Relaxed crystal structures

CuRh2Se2S2 (F-43m), relaxed in r2SCAN:
{"group": "F-43m", "cell": {"a": 10.061}, "sites": [["Cu", "4a", 0, 0, 0], ["Cu", "4c", 0.25, 0.25, 0.25], ["Rh", "16e", 0.6207, 0.6207, 0.6207], ["S", "16e", 0.3841, 0.3841, 0.3841], ["Se", "16e", 0.8661, 0.8661, 0.8661]]}

Pd3Cu2S (P4132), relaxed in r2SCAN:
{"group": "P4_132", "cell": {"a": 7.076}, "sites": [["Pd", "12d", 0.125, 0.1872, 0.4372], ["Cu", "8c", 0.0668, 0.0668, 0.0668], ["S", "4a", 0.375, 0.375, 0.375]]}

Cu4Pd12S7 (I-43m), relaxed in r2SCAN:
{"group": "I-43m", "cell": {"a": 8.935}, "sites": [["Pd", "24g", 0.3356, 0.3356, 0.1059], ["Cu", "8c", 0.1303, 0.1303, 0.1303], ["S", "8c", 0.3649, 0.3649, 0.3649], ["S", "6b", 0, 0.5, 0.5]]}

Pd16S7 (I-43m), relaxed in r2SCAN:
{"group": "I-43m", "cell": {"a": 9.022}, "sites": [["Pd", "24g", 0.3312, 0.3312, 0.094], ["Pd", "8c", 0.116, 0.116, 0.116], ["S", "8c", 0.3478, 0.3478, 0.3478], ["S", "6b", 0, 0.5, 0.5]]}

Pd3CuS (Cc), relaxed in r2SCAN:
{"group": "Cc", "cell": {"a": 7.261, "b": 7.231, "c": 5.476, "beta": 88.13}, "sites": [["Cu", "4a", 0.294, 0.6963, 0.155], ["Pd", "4a", 0.7097, 0.8185, 0.1513], ["Pd", "4a", 0.9351, 0.4525, 0.8348], ["Pd", "4a", 0.0469, 0.0453, 0.8354], ["S", "4a", 0.0037, 0.7466, -0.0068]]}

Cu4Pd12Se3S4 (I-43m), relaxed in r2SCAN:
{"group": "I-43m", "cell": {"a": 8.982}, "sites": [["Pd", "24g", 0.322, 0.322, 0.085], ["Cu", "8c", 0.3753, 0.3753, 0.3753], ["S", "8c", 0.1412, 0.1412, 0.1412], ["Se", "6b", 0, 0.5, 0.5]]}

Cu3CdPd12S7 (R3m), relaxed in r2SCAN:
{"group": "R3m", "cell": {"a": 12.676, "c": 7.776}, "sites": [["Cd", "3a", 0, 0, 0.7395], ["Cu", "9b", 0.9195, 0.0805, 0.0845], ["Pd", "9b", 0.918, 0.082, 0.4822], ["Pd", "9b", 0.1404, 0.8596, 0.6177], ["Pd", "18c", 0.6392, 0.9452, 0.9419], ["S", "3a", 0, 0, 0.2843], ["S", "9b", 0.1035, 0.8965, 0.91], ["S", "9b", 0.1698, 0.8302, 0.3351]]}

Cu3Pd12SnS7 (R3m), relaxed in r2SCANh:
{"group": "R3m", "cell": {"a": 12.628, "c": 7.823}, "sites": [["Sn", "3a", 0, 0, 0.7263], ["Cu", "9b", 0.9182, 0.0818, 0.0914], ["Pd", "9b", 0.9175, 0.0825, 0.4844], ["Pd", "9b", 0.1411, 0.8589, 0.6177], ["Pd", "18c", 0.6418, 0.9458, 0.9413], ["S", "3a", 0, 0, 0.2824], ["S", "9b", 0.1006, 0.8994, 0.9102], ["S", "9b", 0.1681, 0.8319, 0.3352]]}

Cu7Pd24InS14 (Cm), relaxed in r2SCAN:
{"group": "Cm", "cell": {"a": 8.927, "b": 12.601, "c": 12.645, "beta": 89.66}, "sites": [["In", "2a", 0.8677, 0, 0.8669], ["Cu", "2a", 0.8892, 0, 0.1267], ["Cu", "4b", 0.1273, 0.1186, 0.0086], ["Cu", "2a", 0.3812, 0, 0.3808], ["Cu", "2a", 0.3776, 0, 0.6185], ["Cu", "4b", 0.6189, 0.121, 0.4969], ["Pd", "2a", 0.0869, 0, 0.3328], ["Pd", "2a", 0.0894, 0, 0.6704], ["Pd", "4b", 0.9163, 0.3319, -0.0002], ["Pd", "4b", 0.3333, 0.1221, 0.209], ["Pd", "4b", 0.3319, 0.1252, 0.7903], ["Pd", "4b", 0.6682, 0.2092, 0.125], ["Pd", "4b", 0.6683, 0.2122, 0.8804], ["Pd", "2a", 0.5783, 0, 0.8226], ["Pd", "2a", 0.5903, 0, 0.1681], ["Pd", "4b", 0.4143, 0.3299, 0.4986], ["Pd", "4b", 0.8228, 0.1234, 0.701], ["Pd", "4b", 0.8292, 0.1214, 0.2927], ["Pd", "4b", 0.1688, 0.2063, 0.6202], ["Pd", "4b", 0.1708, 0.208, 0.3782], ["S", "2a", 0.1523, 0, 0.1523], ["S", "2a", 0.1612, 0, 0.858], ["S", "4b", 0.8572, 0.1511, 0.0088], ["S", "2a", 0.5059, 0, -0.002], ["S", "4b", -0.0001, 0.2491, 0.253], ["S", "2a", 0.6392, 0, 0.6388], ["S", "2a", 0.6457, 0, 0.3502], ["S", "4b", 0.3518, 0.148, 0.4987], ["S", "2a", 0, 0, 0.5023], ["S", "4b", 0.5008, 0.2534, 0.75]]}

TlCu7Pd24S14 (Cm), relaxed in r2SCAN:
{"group": "Cm", "cell": {"a": 8.952, "b": 12.642, "c": 12.652, "beta": 89.98}, "sites": [["Tl", "2a", 0.8692, 0, 0.867], ["Cu", "2a", 0.887, 0, 0.1267], ["Cu", "4b", 0.1255, 0.1169, 0.0084], ["Cu", "2a", 0.3787, 0, 0.3811], ["Cu", "2a", 0.3803, 0, 0.618], ["Cu", "4b", 0.6194, 0.1213, 0.4975], ["Pd", "2a", 0.0847, 0, 0.332], ["Pd", "2a", 0.0926, 0, 0.6695], ["Pd", "4b", 0.916, 0.3332, 0.0014], ["Pd", "4b", 0.3312, 0.1213, 0.2095], ["Pd", "4b", 0.3365, 0.1265, 0.7899], ["Pd", "4b", 0.6642, 0.2111, 0.1278], ["Pd", "4b", 0.668, 0.2147, 0.8828], ["Pd", "2a", 0.5768, 0, 0.8226], ["Pd", "2a", 0.5903, 0, 0.1685], ["Pd", "4b", 0.4146, 0.3304, 0.4984], ["Pd", "4b", 0.824, 0.1254, 0.6994], ["Pd", "4b", 0.826, 0.1211, 0.2936], ["Pd", "4b", 0.1707, 0.2057, 0.6195], ["Pd", "4b", 0.1693, 0.2078, 0.3782], ["S", "2a", 0.15, 0, 0.1517], ["S", "2a", 0.171, 0, 0.8548], ["S", "4b", 0.8524, 0.1561, 0.013], ["S", "2a", 0.5066, 0, 0.9983], ["S", "4b", -0.0048, 0.2492, 0.2552], ["S", "2a", 0.641, 0, 0.6393], ["S", "2a", 0.6433, 0, 0.3513], ["S", "4b", 0.3527, 0.1483, 0.4986], ["S", "2a", 0.0013, 0, 0.5017], ["S", "4b", 0.5045, 0.2544, 0.7493]]}

TlCu6Pd25S14 (Cm), relaxed in r2SCAN:
{"group": "Cm", "cell": {"a": 9.015, "b": 12.727, "c": 12.576, "beta": 89.96}, "sites": [["Tl", "2a", 0.8706, 0, 0.8736], ["Pd", "2a", 0.8939, 0, 0.1022], ["Cu", "4b", 0.1303, 0.1135, 0.0089], ["Cu", "2a", 0.3791, 0, 0.3842], ["Cu", "2a", 0.38, 0, 0.6164], ["Cu", "4b", 0.6189, 0.1223, 0.4969], ["Pd", "2a", 0.0853, 0, 0.332], ["Pd", "2a", 0.0927, 0, 0.6695], ["Pd", "4b", 0.9188, 0.3365, 0.0021], ["Pd", "4b", 0.3339, 0.1213, 0.2117], ["Pd", "4b", 0.3386, 0.1261, 0.7892], ["Pd", "4b", 0.6613, 0.2148, 0.1301], ["Pd", "4b", 0.664, 0.2191, 0.8813], ["Pd", "2a", 0.5805, 0, 0.8201], ["Pd", "2a", 0.5903, 0, 0.1679], ["Pd", "4b", 0.4144, 0.3311, 0.4996], ["Pd", "4b", 0.8223, 0.1231, 0.7011], ["Pd", "4b", 0.8249, 0.1206, 0.2942], ["Pd", "4b", 0.1704, 0.2057, 0.6204], ["Pd", "4b", 0.1692, 0.2071, 0.3793], ["S", "2a", 0.1581, 0, 0.154], ["S", "2a", 0.1748, 0, 0.8524], ["S", "4b", 0.8403, 0.1671, 0.0109], ["S", "2a", 0.5131, 0, 0.9965], ["S", "4b", -0.0071, 0.2472, 0.2578], ["S", "2a", 0.6408, 0, 0.6375], ["S", "2a", 0.6433, 0, 0.3501], ["S", "4b", 0.3531, 0.1492, 0.4997], ["S", "2a", 0.0001, 0, 0.5018], ["S", "4b", 0.5003, 0.2564, 0.748]]}

TlCu6Pd25S14 (Pm), relaxed in r2SCAN:
{"group": "Pm", "cell": {"a": 7.723, "b": 12.765, "c": 7.739, "beta": 109.02}, "sites": [["Tl", "1a", -0.0005, 0, 0.2576], ["Pd", "1a", 0.2107, 0, 0.0085], ["Cu", "2c", 0.8824, 0.1232, 0.8745], ["S", "2c", 0.1653, 0.1667, 0.1484], ["S", "1a", 0.6686, 0, 0.9838], ["S", "1a", 0.9866, 0, 0.7066], ["Pd", "2c", 0.0855, 0.3378, 0.0805], ["Pd", "1a", 0.5703, 0, 0.246], ["Pd", "1a", 0.242, 0, 0.6014], ["Pd", "2c", 0.2113, 0.2159, 0.4556], ["Pd", "2c", 0.4656, 0.2146, 0.2128], ["Pd", "2c", 0.4485, 0.129, 0.877], ["Pd", "2c", 0.8728, 0.1258, 0.4705], ["S", "1a", 0.4958, 0, 0.5063], ["S", "2c", 0.7617, 0.2537, 0.2527], ["S", "2c", 0.2463, 0.2579, 0.7494], ["Cu", "1b", 0.504, 0.5, 0.7361], ["Cu", "1b", 0.7367, 0.5, 0.4998], ["Cu", "2c", 0.3844, 0.3834, 0.3792], ["S", "2c", 0.6443, 0.3505, 0.6473], ["S", "1b", 0.2086, 0.5, 0.4986], ["S", "1b", 0.502, 0.5, 0.2057], ["Pd", "2c", 0.5818, 0.1697, 0.5895], ["Pd", "1b", 0.0828, 0.5, 0.7386], ["Pd", "1b", 0.7404, 0.5, 0.0804], ["Pd", "2c", 0.711, 0.2902, 0.952], ["Pd", "2c", 0.9481, 0.2957, 0.706], ["Pd", "2c", 0.9663, 0.3819, 0.3771], ["Pd", "2c", 0.3804, 0.3811, 0.9625], ["S", "1b", -0.0111, 0.5, -0.0128]]}

TlCu6Pd25S14 (Cm), relaxed in r2SCAN:
{"group": "Cm", "cell": {"a": 8.866, "b": 12.647, "c": 12.82, "beta": 90.53}, "sites": [["Pd", "2a", 0.878, 0, 0.885], ["Pd", "2a", 0.8722, 0, 0.1173], ["Cu", "4b", 0.101, 0.1165, 0.0046], ["Cu", "2a", 0.3757, 0, 0.3852], ["Cu", "2a", 0.374, 0, 0.622], ["Cu", "4b", 0.6129, 0.1249, 0.4956], ["Pd", "2a", 0.0806, 0, 0.3339], ["Pd", "2a", 0.0833, 0, 0.6722], ["Pd", "4b", 0.894, 0.3301, 0.0059], ["Pd", "4b", 0.3202, 0.1233, 0.2142], ["Pd", "4b", 0.3265, 0.1227, 0.7934], ["Pd", "4b", 0.657, 0.2086, 0.1242], ["Pd", "4b", 0.6577, 0.2125, 0.8817], ["Tl", "2a", 0.5817, 0, 0.837], ["Pd", "2a", 0.5713, 0, 0.1857], ["Pd", "4b", 0.4091, 0.3306, 0.502], ["Pd", "4b", 0.8195, 0.1207, 0.704], ["Pd", "4b", 0.8223, 0.1237, 0.2975], ["Pd", "4b", 0.1641, 0.2073, 0.624], ["Pd", "4b", 0.1623, 0.2069, 0.3806], ["S", "2a", 0.1408, 0, 0.1566], ["S", "2a", 0.1489, 0, 0.8526], ["S", "4b", 0.8357, 0.1536, 0.0039], ["S", "2a", 0.4717, 0, 0.027], ["S", "4b", 0.9925, 0.2487, 0.2536], ["S", "2a", 0.6433, 0, 0.6268], ["S", "2a", 0.6445, 0, 0.3587], ["S", "4b", 0.3445, 0.1491, 0.502], ["S", "2a", -0.0008, 0, 0.5026], ["S", "4b", 0.4915, 0.2551, 0.7494]]}
